Relaxed structures from a DFT study of these cases:
- SiHCl3 adsorbed on amorphous Si2N2O with 1.7 NH2, 3.4 OH and 3.4 NH per nm²
- the reaction O-H* + SiHCl3 → O-SiHCl2* + HCl on amorphous Si2N2O with 1.7 NH2, 3.4 OH and 3.4 NH per nm²
- the reaction N-H* + SiHCl3 → N-SiHCl2* + HCl on amorphous Si2N2O with 1.7 NH2, 3.4 OH and 3.4 NH per nm²

They can include metastable forms and reference structures, such as a clean host or a free molecule. Learned potentials proposed many of the starting structures, and made any amorphous part.

A slab (Cl3H25N38O18Si36), relaxed in r2SCAN+rVV10 with the first 43 atoms held:
120
Lattice="10.922 0 0 0.0679 10.7905 0 0 0 30" pbc="T T F"
H 0.708 9.594 6
H 10.115 7.177 6.79
N 0.896 10.101 6.853
H 7.608 5.787 6.981
H 4.85 7.588 7.139
H 3.106 3.447 7.18
H 0.412 4.178 7.15
H 6.426 8.573 7.28
H 3.903 5.499 7.486
H 7.761 3.693 7.649
O 9.733 1.228 7.785
H 4.053 0.94 7.923
N 7.094 8.241 7.956
Si 10.594 10.637 7.956
N 2.712 3.195 8.079
Si 4.576 6.609 8.206
Si 7.427 6.565 8.23
Si 10.137 7.73 8.165
N 9.49 9.339 8.226
N 7.232 0.273 8.261
Si 1.631 9.395 8.302
H 3.095 9.39 8.338
N 7.762 3.068 8.436
Si 1.142 3.917 8.402
H 6.286 0.528 8.525
Si 8.35 1.5 8.583
N 0.922 7.84 8.628
Si 3.59 1.934 8.909
Si 7.85 9.495 8.861
N 6.018 6.035 9.082
N 8.939 6.819 9.06
N 0.775 10.541 9.269
N 3.588 7.161 9.469
O 0.424 2.97 9.571
N 1.164 5.246 9.554
Si 1.85 6.815 9.665
O 4.874 2.335 9.835
O 2.588 1.441 10.069
Si 8.107 3.356 10.133
N 8.503 1.684 10.304
N 9.365 4.446 10.44
Si 9.002 6.091 10.548
Si 0.161 4.258 10.594
Si 1.458 0.44 10.608
N 7.65 9.658 10.613
Si 6.162 5.466 10.729
N 6.686 3.828 10.954
Si 3.833 7.178 11.188
Si 7.764 0.537 11.255
Si 5.566 2.566 11.29
O 10.337 6.607 11.288
N 2.103 7.258 11.347
O 2.45 10.037 11.272
N 7.523 6.309 11.388
O 4.797 5.893 11.499
N 0.43 1.041 11.883
N 6.265 1.109 11.971
O 4.387 8.376 12.143
Si 1.805 8.782 12.068
N 0.134 9.108 12.072
O 4.596 3.363 12.299
N 0.422 4.018 12.321
Si 7.96 9.213 12.324
Si 10.425 7.639 12.55
N 8.797 10.73 12.534
Si 10.465 10.614 12.678
Si 0.832 2.416 12.866
Si 8.003 6.413 13.029
N 8.825 7.914 12.971
N 2.451 2.227 13.325
N 6.636 9.342 13.426
Si 5.927 0.188 13.462
Si 3.677 3.374 13.602
Si 10.749 5.07 13.708
N 0.366 6.738 13.698
N 2.305 8.683 13.722
Si 3.981 8.978 13.662
N 8.984 5.153 13.753
N 4.315 10.684 13.774
O 3.175 4.821 14.105
O 10.899 2.149 14.261
N 6.873 6.452 14.289
O 10.723 10.471 14.305
Si 3.241 1.131 14.421
O 6.609 1.028 14.701
Si 6.451 8.099 14.699
Si 1.367 7.675 14.778
N 4.361 2.426 14.887
O 6.73 3.757 14.902
N 4.774 8.194 14.944
Si 7.713 5.053 14.981
Si 0.328 0.878 15.23
N 0.609 4.572 15.153
Si 6.006 2.376 15.393
H 4.255 7.417 15.351
N 2.01 0.686 15.522
Si 2.247 5.016 15.467
H 10.759 9.086 15.502
H 0.329 3.69 15.552
N 2.349 6.684 15.779
O 0.468 8.465 15.89
O 7.362 8.549 15.987
H 2.279 10.783 16.235
H 3.328 3.374 16.447
H 7.704 7.812 16.507
N 8.278 5.247 16.57
H 9.544 0.866 16.656
O 10.501 0.966 16.66
O 2.826 4.158 16.719
H 9.23 5.566 16.695
H 2.249 6.937 16.756
H 5.24 9.957 16.992
N 6.296 2.226 17.068
H 8.051 4.537 17.251
H 6.29 1.307 17.483
H 5.9 2.896 17.71
Si 4.777 9.281 18.202
Cl 5.314 7.322 18.277
Cl 2.74 9.373 18.294
Cl 5.564 10.246 19.816

A slab (Cl3H25N38O18Si36), relaxed in r2SCAN+rVV10 with the first 43 atoms held:
120
Lattice="10.922 0 0 0.0679 10.7905 0 0 0 30" pbc="T T F"
H 0.708 9.594 6
H 10.115 7.177 6.79
N 0.896 10.101 6.853
H 7.608 5.787 6.981
H 4.85 7.588 7.139
H 3.106 3.447 7.18
H 0.412 4.178 7.15
H 6.426 8.573 7.28
H 3.903 5.499 7.486
H 7.761 3.693 7.649
O 9.733 1.228 7.785
H 4.053 0.94 7.923
N 7.094 8.241 7.956
Si 10.594 10.637 7.956
N 2.712 3.195 8.079
Si 4.576 6.609 8.206
Si 7.427 6.565 8.23
Si 10.137 7.73 8.165
N 9.49 9.339 8.226
N 7.232 0.273 8.261
Si 1.631 9.395 8.302
H 3.095 9.39 8.338
N 7.762 3.068 8.436
Si 1.142 3.917 8.402
H 6.286 0.528 8.525
Si 8.35 1.5 8.583
N 0.922 7.84 8.628
Si 3.59 1.934 8.909
Si 7.85 9.495 8.861
N 6.018 6.035 9.082
N 8.939 6.819 9.06
N 0.775 10.541 9.269
N 3.588 7.161 9.469
O 0.424 2.97 9.571
N 1.164 5.246 9.554
Si 1.85 6.815 9.665
O 4.874 2.335 9.835
O 2.588 1.441 10.069
Si 8.107 3.356 10.133
N 8.503 1.684 10.304
N 9.365 4.446 10.44
Si 9.002 6.091 10.548
Si 0.161 4.258 10.594
Si 1.457 0.441 10.608
N 7.651 9.658 10.613
Si 6.162 5.466 10.729
N 6.686 3.828 10.954
Si 3.833 7.178 11.188
Si 7.764 0.537 11.255
Si 5.566 2.566 11.29
O 10.337 6.607 11.289
N 2.103 7.258 11.347
O 2.45 10.037 11.272
N 7.523 6.309 11.387
O 4.796 5.893 11.499
N 0.43 1.042 11.884
N 6.265 1.109 11.97
O 4.387 8.377 12.142
Si 1.804 8.782 12.068
N 0.133 9.108 12.071
O 4.598 3.363 12.301
N 0.421 4.018 12.322
Si 7.959 9.213 12.325
N 8.797 10.731 12.535
Si 10.424 7.639 12.55
Si 10.465 10.614 12.678
Si 0.832 2.416 12.868
Si 8.002 6.412 13.029
N 8.824 7.914 12.972
N 2.452 2.228 13.325
N 6.636 9.343 13.428
Si 5.927 0.189 13.462
Si 3.678 3.375 13.603
Si 10.749 5.071 13.709
N 0.366 6.738 13.698
N 2.304 8.684 13.721
Si 3.981 8.979 13.66
N 8.983 5.153 13.756
N 4.315 10.686 13.773
O 3.176 4.822 14.105
O 10.901 2.148 14.263
N 6.869 6.451 14.285
O 10.724 10.471 14.304
Si 3.242 1.132 14.422
O 6.609 1.032 14.698
Si 6.449 8.097 14.7
Si 1.366 7.675 14.778
N 4.361 2.428 14.889
O 6.731 3.761 14.923
N 4.772 8.196 14.943
Si 7.713 5.058 14.985
Si 0.329 0.877 15.23
N 0.609 4.573 15.155
Si 6.006 2.374 15.399
H 4.252 7.421 15.352
N 2.011 0.687 15.522
H 0.332 3.688 15.549
Si 2.248 5.018 15.468
H 10.764 9.093 15.497
N 2.348 6.685 15.779
O 0.468 8.467 15.889
O 7.356 8.539 15.993
H 2.282 10.785 16.237
H 3.332 3.374 16.442
H 7.721 7.797 16.49
N 8.286 5.278 16.568
H 9.547 0.858 16.659
O 10.503 0.959 16.661
O 2.829 4.158 16.718
H 9.243 5.582 16.68
H 2.247 6.938 16.757
H 5.247 9.937 16.995
N 6.292 2.207 17.072
H 8.042 4.601 17.277
H 6.288 1.283 17.477
H 5.903 2.872 17.724
Cl 5.265 7.282 18.244
Si 4.783 9.256 18.202
Cl 2.75 9.4 18.316
Cl 5.614 10.175 19.819

A slab (Cl3H25N38O18Si36), relaxed in r2SCAN+rVV10 with the first 43 atoms held:
120
Lattice="10.922 0 0 0.0679 10.7905 0 0 0 30" pbc="T T F"
H 0.708 9.594 6
H 10.115 7.177 6.79
N 0.896 10.101 6.853
H 7.608 5.787 6.981
H 4.85 7.588 7.139
H 3.106 3.447 7.18
H 0.412 4.178 7.15
H 6.426 8.573 7.28
H 3.903 5.499 7.486
H 7.761 3.693 7.649
O 9.733 1.228 7.785
H 4.053 0.94 7.923
N 7.094 8.241 7.956
Si 10.594 10.637 7.956
N 2.712 3.195 8.079
Si 4.576 6.609 8.206
Si 7.427 6.565 8.23
Si 10.137 7.73 8.165
N 9.49 9.339 8.226
N 7.232 0.273 8.261
Si 1.631 9.395 8.302
H 3.095 9.39 8.338
N 7.762 3.068 8.436
Si 1.142 3.917 8.402
H 6.286 0.528 8.525
Si 8.35 1.5 8.583
N 0.922 7.84 8.628
Si 3.59 1.934 8.909
Si 7.85 9.495 8.861
N 6.018 6.035 9.082
N 8.939 6.819 9.06
N 0.775 10.541 9.269
N 3.588 7.161 9.469
O 0.424 2.97 9.571
N 1.164 5.246 9.554
Si 1.85 6.815 9.665
O 4.874 2.335 9.835
O 2.588 1.441 10.069
Si 8.107 3.356 10.133
N 8.503 1.684 10.304
N 9.365 4.446 10.44
Si 9.002 6.091 10.548
Si 0.161 4.258 10.594
Si 1.457 0.44 10.608
N 7.654 9.658 10.609
Si 6.163 5.466 10.73
N 6.687 3.828 10.953
Si 3.83 7.172 11.188
Si 7.768 0.536 11.255
Si 5.568 2.567 11.287
O 10.335 6.609 11.292
N 2.1 7.254 11.347
O 2.448 10.031 11.265
N 7.525 6.306 11.394
O 4.795 5.888 11.497
N 0.436 1.041 11.891
N 6.267 1.109 11.966
O 4.384 8.368 12.141
Si 1.801 8.78 12.064
N 0.131 9.108 12.076
O 4.597 3.36 12.296
N 0.419 4.022 12.323
Si 7.959 9.205 12.314
N 8.796 10.725 12.536
Si 10.423 7.639 12.556
Si 10.465 10.614 12.685
Si 0.834 2.423 12.87
Si 8.009 6.407 13.038
N 8.823 7.913 12.976
N 2.452 2.238 13.337
Si 5.913 0.172 13.435
N 6.621 9.327 13.395
Si 3.691 3.372 13.607
Si 10.747 5.072 13.725
N 0.362 6.742 13.708
N 2.302 8.683 13.716
Si 3.975 8.98 13.653
N 4.301 10.685 13.739
N 8.983 5.155 13.779
O 3.209 4.824 14.113
O 10.901 2.151 14.262
N 6.863 6.451 14.289
O 10.713 10.475 14.315
Si 3.245 1.128 14.414
O 6.596 0.964 14.706
Si 6.436 8.095 14.683
O 6.801 3.691 14.827
Si 1.372 7.677 14.779
N 4.384 2.41 14.879
Si 7.68 5.055 14.993
N 4.769 8.222 14.95
N 0.641 4.564 15.147
Si 0.333 0.883 15.23
Si 6.039 2.352 15.366
H 4.232 7.474 15.388
N 2.016 0.669 15.516
Si 2.27 5.024 15.466
H 10.774 9.083 15.535
H 0.349 3.702 15.579
N 2.365 6.692 15.772
O 0.512 8.486 15.909
O 7.387 8.452 15.97
H 7.377 9.372 16.248
H 2.278 10.721 16.185
H 3.375 3.41 16.49
N 8.033 5.245 16.637
O 10.513 1 16.664
H 9.553 1.057 16.658
O 2.861 4.195 16.734
H 2.238 6.931 16.751
H 8.507 6.088 16.931
N 6.384 2.241 17.032
H 5.253 6.226 17.072
H 8.332 4.447 17.18
H 6.077 1.421 17.536
H 6.238 3.059 17.607
Si 5.21 6.411 18.522
Cl 3.457 7.315 19.047
Cl 6.739 7.575 19.175
Cl 5.319 4.609 19.468

A slab (Cl3H25N38O18Si36), relaxed in r2SCAN+rVV10 with the first 43 atoms held:
120
Lattice="10.922 0 0 0.0679 10.7905 0 0 0 30" pbc="T T F"
H 0.708 9.594 6
H 10.115 7.177 6.79
N 0.896 10.101 6.853
H 7.608 5.787 6.981
H 4.85 7.588 7.139
H 3.106 3.447 7.18
H 0.412 4.178 7.15
H 6.426 8.573 7.28
H 3.903 5.499 7.486
H 7.761 3.693 7.649
O 9.733 1.228 7.785
H 4.053 0.94 7.923
N 7.094 8.241 7.956
Si 10.594 10.637 7.956
N 2.712 3.195 8.079
Si 4.576 6.609 8.206
Si 7.427 6.565 8.23
Si 10.137 7.73 8.165
N 9.49 9.339 8.226
N 7.232 0.273 8.261
Si 1.631 9.395 8.302
H 3.095 9.39 8.338
N 7.762 3.068 8.436
Si 1.142 3.917 8.402
H 6.286 0.528 8.525
Si 8.35 1.5 8.583
N 0.922 7.84 8.628
Si 3.59 1.934 8.909
Si 7.85 9.495 8.861
N 6.018 6.035 9.082
N 8.939 6.819 9.06
N 0.775 10.541 9.269
N 3.588 7.161 9.469
O 0.424 2.97 9.571
N 1.164 5.246 9.554
Si 1.85 6.815 9.665
O 4.874 2.335 9.835
O 2.588 1.441 10.069
Si 8.107 3.356 10.133
N 8.503 1.684 10.304
N 9.365 4.446 10.44
Si 9.002 6.091 10.548
Si 0.161 4.258 10.594
Si 1.458 0.44 10.608
N 7.652 9.656 10.614
Si 6.162 5.466 10.729
N 6.686 3.828 10.954
Si 3.835 7.178 11.189
Si 7.765 0.535 11.253
Si 5.567 2.564 11.29
O 10.338 6.608 11.285
N 2.103 7.258 11.347
O 2.451 10.036 11.269
N 7.523 6.309 11.387
O 4.795 5.891 11.498
N 0.433 1.041 11.886
N 6.265 1.105 11.964
O 4.39 8.375 12.144
Si 1.807 8.783 12.067
N 0.135 9.108 12.076
O 4.6 3.36 12.304
N 0.42 4.017 12.322
Si 7.958 9.212 12.329
Si 10.424 7.638 12.548
N 8.798 10.73 12.534
Si 10.465 10.615 12.678
Si 0.834 2.417 12.868
Si 7.997 6.413 13.03
N 8.826 7.912 12.972
N 2.452 2.228 13.331
N 6.64 9.343 13.437
Si 5.928 0.19 13.458
Si 3.68 3.374 13.607
Si 10.745 5.069 13.708
N 0.369 6.734 13.691
N 2.309 8.684 13.719
Si 3.987 8.981 13.663
N 8.98 5.154 13.758
N 4.314 10.69 13.762
O 3.174 4.821 14.107
O 10.902 2.151 14.264
N 6.864 6.453 14.285
O 10.721 10.477 14.308
Si 3.246 1.131 14.424
O 6.616 1.043 14.682
Si 6.446 8.101 14.719
Si 1.375 7.667 14.765
N 4.363 2.429 14.893
O 6.739 3.768 14.96
Si 7.715 5.071 14.993
N 4.774 8.215 14.954
Si 0.334 0.882 15.232
N 0.605 4.575 15.155
Si 6.01 2.372 15.403
H 4.244 7.473 15.406
H 10.783 9.112 15.433
N 2.014 0.68 15.525
Si 2.244 5.016 15.468
H 0.324 3.696 15.559
N 2.349 6.685 15.777
O 0.453 8.47 15.857
O 7.348 8.502 16.025
H 2.284 10.773 16.235
H 3.333 3.379 16.447
H 7.737 7.742 16.475
H 9.54 0.938 16.643
N 8.302 5.328 16.568
O 10.502 0.966 16.663
O 2.817 4.155 16.72
H 9.266 5.618 16.668
H 2.236 6.93 16.755
N 6.298 2.16 17.07
H 8.049 4.688 17.306
H 6.223 1.224 17.441
H 5.938 2.826 17.737
H 10.154 9.309 18.021
Cl 2.122 9.291 18.521
Cl 0.16 6.616 18.636
Si 0.215 8.644 18.869
Cl 10.7 9.057 20.814

A slab (Cl3H25N38O18Si36), relaxed in r2SCAN+rVV10 with the first 43 atoms held:
120
Lattice="10.922 0 0 0.0679 10.7905 0 0 0 30" pbc="T T F"
H 0.708 9.594 6
H 10.115 7.177 6.79
N 0.896 10.101 6.853
H 7.608 5.787 6.981
H 4.85 7.588 7.139
H 3.106 3.447 7.18
H 0.412 4.178 7.15
H 6.426 8.573 7.28
H 3.903 5.499 7.486
H 7.761 3.693 7.649
O 9.733 1.228 7.785
H 4.053 0.94 7.923
N 7.094 8.241 7.956
Si 10.594 10.637 7.956
N 2.712 3.195 8.079
Si 4.576 6.609 8.206
Si 7.427 6.565 8.23
Si 10.137 7.73 8.165
N 9.49 9.339 8.226
N 7.232 0.273 8.261
Si 1.631 9.395 8.302
H 3.095 9.39 8.338
N 7.762 3.068 8.436
Si 1.142 3.917 8.402
H 6.286 0.528 8.525
Si 8.35 1.5 8.583
N 0.922 7.84 8.628
Si 3.59 1.934 8.909
Si 7.85 9.495 8.861
N 6.018 6.035 9.082
N 8.939 6.819 9.06
N 0.775 10.541 9.269
N 3.588 7.161 9.469
O 0.424 2.97 9.571
N 1.164 5.246 9.554
Si 1.85 6.815 9.665
O 4.874 2.335 9.835
O 2.588 1.441 10.069
Si 8.107 3.356 10.133
N 8.503 1.684 10.304
N 9.365 4.446 10.44
Si 9.002 6.091 10.548
Si 0.161 4.258 10.594
Si 1.458 0.44 10.607
N 7.654 9.654 10.61
Si 6.163 5.466 10.731
N 6.686 3.828 10.954
Si 3.833 7.175 11.188
Si 7.766 0.534 11.251
Si 5.568 2.563 11.287
O 10.338 6.604 11.289
N 2.102 7.255 11.347
O 2.452 10.035 11.266
N 7.524 6.307 11.396
O 4.796 5.89 11.5
N 0.434 1.041 11.885
N 6.262 1.101 11.954
O 4.386 8.374 12.141
Si 1.806 8.782 12.063
N 0.135 9.107 12.064
O 4.6 3.352 12.304
N 0.419 4.018 12.324
Si 7.962 9.21 12.32
Si 10.427 7.639 12.548
N 8.799 10.729 12.531
Si 10.467 10.612 12.675
Si 0.832 2.416 12.871
Si 8.007 6.417 13.04
N 8.829 7.916 12.972
N 2.45 2.228 13.337
Si 5.922 0.183 13.442
N 6.633 9.338 13.413
Si 3.684 3.367 13.608
Si 10.748 5.07 13.716
N 0.364 6.74 13.701
N 2.304 8.685 13.716
Si 3.98 8.98 13.658
N 8.983 5.155 13.77
N 4.31 10.686 13.758
O 3.192 4.82 14.106
O 10.9 2.143 14.265
N 6.883 6.468 14.31
O 10.729 10.462 14.3
Si 3.242 1.127 14.425
O 6.614 1.026 14.666
Si 6.446 8.12 14.704
Si 1.37 7.677 14.773
N 4.363 2.419 14.897
O 6.726 3.751 14.866
N 4.769 8.203 14.944
Si 7.697 5.052 14.987
Si 0.327 0.868 15.228
N 0.626 4.566 15.151
Si 6.02 2.366 15.372
H 4.238 7.436 15.352
N 2.011 0.675 15.527
Si 2.259 5.021 15.462
H 10.767 9.08 15.527
H 0.336 3.693 15.563
N 2.357 6.688 15.769
O 0.494 8.47 15.903
O 7.356 8.625 15.969
H 2.277 10.747 16.216
H 3.35 3.397 16.47
H 9.531 0.864 16.637
N 8.17 5.18 16.614
O 10.489 0.952 16.654
O 2.859 4.194 16.729
H 2.233 6.932 16.746
H 7.526 7.981 16.662
H 9.017 5.684 16.839
N 6.37 2.19 17.031
H 5.197 6.086 17.07
H 8.094 4.346 17.181
H 6.322 1.257 17.415
H 6.019 2.859 17.701
Si 5.152 6.298 18.518
Cl 3.412 7.2 19.06
Cl 6.691 7.495 19.109
Cl 5.307 4.522 19.501

A slab (Cl3H25N38O18Si36), relaxed in r2SCAN+rVV10 with the first 43 atoms held:
120
Lattice="10.922 0 0 0.0679 10.7905 0 0 0 30" pbc="T T F"
H 0.708 9.594 6
H 10.115 7.177 6.79
N 0.896 10.101 6.853
H 7.608 5.787 6.981
H 4.85 7.588 7.139
H 3.106 3.447 7.18
H 0.412 4.178 7.15
H 6.426 8.573 7.28
H 3.903 5.499 7.486
H 7.761 3.693 7.649
O 9.733 1.228 7.785
H 4.053 0.94 7.923
N 7.094 8.241 7.956
Si 10.594 10.637 7.956
N 2.712 3.195 8.079
Si 4.576 6.609 8.206
Si 7.427 6.565 8.23
Si 10.137 7.73 8.165
N 9.49 9.339 8.226
N 7.232 0.273 8.261
Si 1.631 9.395 8.302
H 3.095 9.39 8.338
N 7.762 3.068 8.436
Si 1.142 3.917 8.402
H 6.286 0.528 8.525
Si 8.35 1.5 8.583
N 0.922 7.84 8.628
Si 3.59 1.934 8.909
Si 7.85 9.495 8.861
N 6.018 6.035 9.082
N 8.939 6.819 9.06
N 0.775 10.541 9.269
N 3.588 7.161 9.469
O 0.424 2.97 9.571
N 1.164 5.246 9.554
Si 1.85 6.815 9.665
O 4.874 2.335 9.835
O 2.588 1.441 10.069
Si 8.107 3.356 10.133
N 8.503 1.684 10.304
N 9.365 4.446 10.44
Si 9.002 6.091 10.548
Si 0.161 4.258 10.594
Si 1.458 0.44 10.608
N 7.654 9.659 10.61
Si 6.164 5.467 10.73
N 6.687 3.829 10.953
Si 3.832 7.173 11.188
Si 7.767 0.538 11.257
Si 5.566 2.568 11.289
O 10.338 6.612 11.284
N 2.101 7.256 11.346
O 2.451 10.034 11.267
N 7.525 6.308 11.395
O 4.796 5.889 11.498
N 0.434 1.04 11.889
N 6.268 1.113 11.974
O 4.388 8.367 12.143
Si 1.808 8.781 12.067
N 0.137 9.109 12.083
O 4.591 3.363 12.292
N 0.421 4.02 12.32
Si 7.961 9.206 12.316
N 8.797 10.726 12.537
Si 10.428 7.636 12.551
Si 10.465 10.615 12.683
Si 0.834 2.422 12.865
Si 8.012 6.41 13.039
N 8.829 7.914 12.974
N 2.451 2.232 13.332
Si 5.916 0.172 13.444
N 6.626 9.329 13.403
Si 3.685 3.371 13.604
Si 10.745 5.068 13.718
N 0.372 6.731 13.694
N 2.309 8.677 13.718
Si 3.983 8.972 13.66
N 4.303 10.68 13.745
N 8.985 5.152 13.766
O 3.196 4.819 14.116
O 10.897 2.155 14.257
N 6.877 6.457 14.301
O 10.71 10.484 14.318
Si 3.246 1.125 14.411
O 6.594 0.963 14.723
Si 6.446 8.097 14.698
O 6.808 3.687 14.806
Si 1.377 7.661 14.769
N 4.383 2.409 14.871
Si 7.69 5.05 14.989
N 4.778 8.215 14.955
N 0.628 4.563 15.145
Si 0.337 0.895 15.229
Si 6.036 2.363 15.362
H 4.249 7.475 15.413
H 10.8 9.121 15.424
N 2.017 0.674 15.517
Si 2.258 5.013 15.472
H 0.326 3.713 15.59
N 2.356 6.684 15.779
O 0.47 8.484 15.855
O 7.394 8.482 15.981
H 7.41 9.419 16.192
H 2.28 10.751 16.212
H 3.364 3.395 16.479
H 9.555 1.089 16.649
N 8.065 5.217 16.626
O 10.513 1.009 16.665
O 2.824 4.158 16.73
H 2.244 6.927 16.757
H 8.516 6.066 16.936
N 6.365 2.296 17.037
H 8.381 4.419 17.156
H 6.012 1.52 17.579
H 6.263 3.152 17.564
H 10.152 9.366 17.991
Cl 10.948 6.618 18.545
Cl 2.103 9.219 18.537
Si 0.166 8.63 18.834
Cl 10.634 9.016 20.782

A slab (H24N38O18Si35), relaxed in r2SCAN+rVV10 with the first 43 atoms held:
115
Lattice="10.922 0 0 0.0679 10.7905 0 0 0 30" pbc="T T F"
H 0.708 9.594 6
H 10.115 7.177 6.79
N 0.896 10.101 6.853
H 7.609 5.787 6.981
H 4.85 7.588 7.139
H 3.106 3.447 7.18
H 0.412 4.178 7.151
H 6.426 8.573 7.281
H 3.903 5.499 7.486
H 7.761 3.693 7.649
O 9.733 1.228 7.785
H 4.053 0.94 7.923
N 7.094 8.241 7.956
Si 10.594 10.637 7.956
N 2.712 3.195 8.079
Si 4.576 6.609 8.206
Si 7.427 6.565 8.23
Si 10.137 7.73 8.165
N 9.49 9.339 8.226
N 7.232 0.273 8.261
Si 1.631 9.395 8.302
H 3.095 9.39 8.338
N 7.762 3.069 8.437
Si 1.142 3.917 8.402
H 6.286 0.528 8.525
Si 8.35 1.501 8.583
N 0.922 7.84 8.628
Si 3.59 1.934 8.909
Si 7.85 9.495 8.861
N 6.018 6.035 9.082
N 8.939 6.819 9.06
N 0.775 10.541 9.269
N 3.588 7.161 9.469
O 0.424 2.97 9.571
N 1.164 5.246 9.554
Si 1.85 6.815 9.665
O 4.874 2.335 9.835
O 2.588 1.441 10.069
Si 8.107 3.356 10.133
N 8.503 1.684 10.305
N 9.365 4.446 10.44
Si 9.002 6.091 10.548
Si 0.161 4.258 10.594
Si 1.458 0.44 10.607
N 7.65 9.656 10.613
Si 6.16 5.464 10.727
N 6.685 3.827 10.954
Si 3.834 7.176 11.188
Si 7.762 0.536 11.252
Si 5.566 2.564 11.292
O 10.335 6.603 11.294
N 2.104 7.256 11.347
O 2.45 10.036 11.27
N 7.522 6.308 11.383
O 4.793 5.887 11.496
N 0.43 1.042 11.884
N 6.263 1.105 11.962
O 4.392 8.373 12.142
Si 1.805 8.78 12.066
N 0.132 9.106 12.062
O 4.604 3.356 12.315
N 0.419 4.017 12.325
Si 7.953 9.214 12.329
N 8.796 10.731 12.533
Si 10.419 7.642 12.55
Si 10.463 10.611 12.668
Si 0.83 2.414 12.871
Si 7.993 6.414 13.024
N 8.819 7.914 12.972
N 2.449 2.228 13.33
N 6.635 9.345 13.436
Si 5.927 0.194 13.461
Si 3.675 3.372 13.611
Si 10.749 5.079 13.706
N 0.364 6.747 13.701
N 2.31 8.684 13.717
Si 3.988 8.982 13.659
N 8.987 5.165 13.758
N 4.312 10.691 13.759
O 3.174 4.819 14.116
O 10.908 2.139 14.273
N 6.848 6.439 14.269
O 10.725 10.457 14.293
Si 3.241 1.128 14.419
O 6.602 1.057 14.682
Si 6.445 8.093 14.713
Si 1.375 7.678 14.774
N 4.351 2.426 14.902
O 6.809 3.729 14.931
Si 7.723 5.072 14.982
N 4.774 8.217 14.953
Si 0.33 0.855 15.225
N 0.597 4.579 15.158
Si 5.992 2.393 15.401
H 4.244 7.473 15.403
N 2.013 0.666 15.521
H 0.339 3.673 15.518
Si 2.239 5.015 15.473
H 10.772 9.084 15.507
N 2.346 6.684 15.781
O 0.495 8.478 15.897
O 7.357 8.472 16.016
H 2.279 10.721 16.19
H 7.816 7.713 16.4
H 3.41 3.452 16.502
N 8.32 5.376 16.547
H 9.556 0.626 16.624
O 10.475 0.907 16.646
O 2.783 4.153 16.733
H 9.319 5.484 16.663
H 2.213 6.925 16.757
N 6.095 2.36 17.103
H 7.89 4.966 17.361
H 7.005 2.432 17.534
H 5.541 1.683 17.607

A slab (Cl2H24N38O18Si36), relaxed in r2SCAN+rVV10 with the first 43 atoms held:
118
Lattice="10.922 0 0 0.0679 10.7905 0 0 0 30" pbc="T T F"
H 0.708 9.594 6
H 10.115 7.177 6.79
N 0.896 10.101 6.853
H 7.609 5.787 6.981
H 4.85 7.588 7.139
H 3.106 3.447 7.18
H 0.412 4.178 7.151
H 6.426 8.573 7.281
H 3.903 5.499 7.486
H 7.761 3.693 7.649
O 9.733 1.228 7.785
H 4.053 0.94 7.923
N 7.094 8.241 7.956
Si 10.594 10.637 7.956
N 2.712 3.195 8.079
Si 4.576 6.609 8.206
Si 7.427 6.565 8.23
Si 10.137 7.73 8.165
N 9.49 9.339 8.226
N 7.232 0.273 8.261
Si 1.631 9.395 8.302
H 3.095 9.39 8.338
N 7.762 3.069 8.437
Si 1.142 3.917 8.402
H 6.286 0.528 8.525
Si 8.35 1.501 8.583
N 0.922 7.84 8.628
Si 3.59 1.934 8.909
Si 7.85 9.495 8.861
N 6.018 6.035 9.082
N 8.939 6.819 9.06
N 0.775 10.541 9.269
N 3.588 7.161 9.469
O 0.424 2.97 9.571
N 1.164 5.246 9.554
Si 1.85 6.815 9.665
O 4.874 2.335 9.835
O 2.588 1.441 10.069
Si 8.107 3.356 10.133
N 8.503 1.684 10.305
N 9.365 4.446 10.44
Si 9.002 6.091 10.548
Si 0.161 4.258 10.594
Si 1.456 0.442 10.609
N 7.654 9.66 10.613
Si 6.163 5.468 10.731
N 6.687 3.829 10.954
Si 3.831 7.177 11.187
Si 7.766 0.54 11.261
Si 5.565 2.568 11.29
O 10.335 6.613 11.288
N 2.1 7.258 11.346
O 2.447 10.036 11.27
N 7.525 6.311 11.391
O 4.798 5.896 11.5
N 0.429 1.041 11.887
N 6.268 1.113 11.98
O 4.385 8.376 12.138
Si 1.801 8.782 12.066
N 0.131 9.112 12.082
O 4.586 3.369 12.283
N 0.421 4.023 12.319
Si 7.962 9.208 12.319
N 8.795 10.728 12.543
Si 10.427 7.639 12.554
Si 10.464 10.618 12.69
Si 0.831 2.422 12.863
Si 8.015 6.412 13.032
N 8.829 7.917 12.979
N 2.45 2.231 13.321
N 6.632 9.326 13.416
Si 5.919 0.176 13.458
Si 3.679 3.375 13.594
Si 10.747 5.07 13.717
N 0.369 6.737 13.7
N 2.301 8.68 13.717
Si 3.971 8.978 13.653
N 4.306 10.68 13.749
N 8.987 5.156 13.76
O 3.188 4.823 14.105
O 10.897 2.156 14.255
N 6.878 6.455 14.287
O 10.714 10.485 14.324
Si 3.247 1.13 14.407
O 6.588 0.976 14.733
Si 6.416 8.081 14.674
O 6.784 3.698 14.766
Si 1.372 7.669 14.779
N 4.376 2.417 14.861
N 4.759 8.195 14.938
Si 7.688 5.039 14.972
N 0.626 4.564 15.145
Si 0.339 0.9 15.232
Si 6.026 2.38 15.358
H 4.221 7.458 15.392
N 2.021 0.682 15.513
Si 2.257 5.011 15.466
H 10.822 9.131 15.483
H 0.316 3.719 15.595
N 2.355 6.681 15.783
O 0.495 8.484 15.889
O 7.305 8.484 15.998
H 2.29 10.764 16.21
H 3.358 3.382 16.462
N 8.07 5.156 16.609
H 9.579 1.015 16.693
O 10.541 1.025 16.674
O 2.834 4.156 16.719
H 2.216 6.919 16.759
N 6.345 2.363 17.033
H 8.628 5.922 16.958
H 8.207 4.315 17.149
H 8.137 10.613 17.119
Si 7.417 9.355 17.33
H 6.145 3.21 17.548
H 6.051 1.56 17.572
Cl 5.56 9.841 18.055
Cl 8.404 8.275 18.745
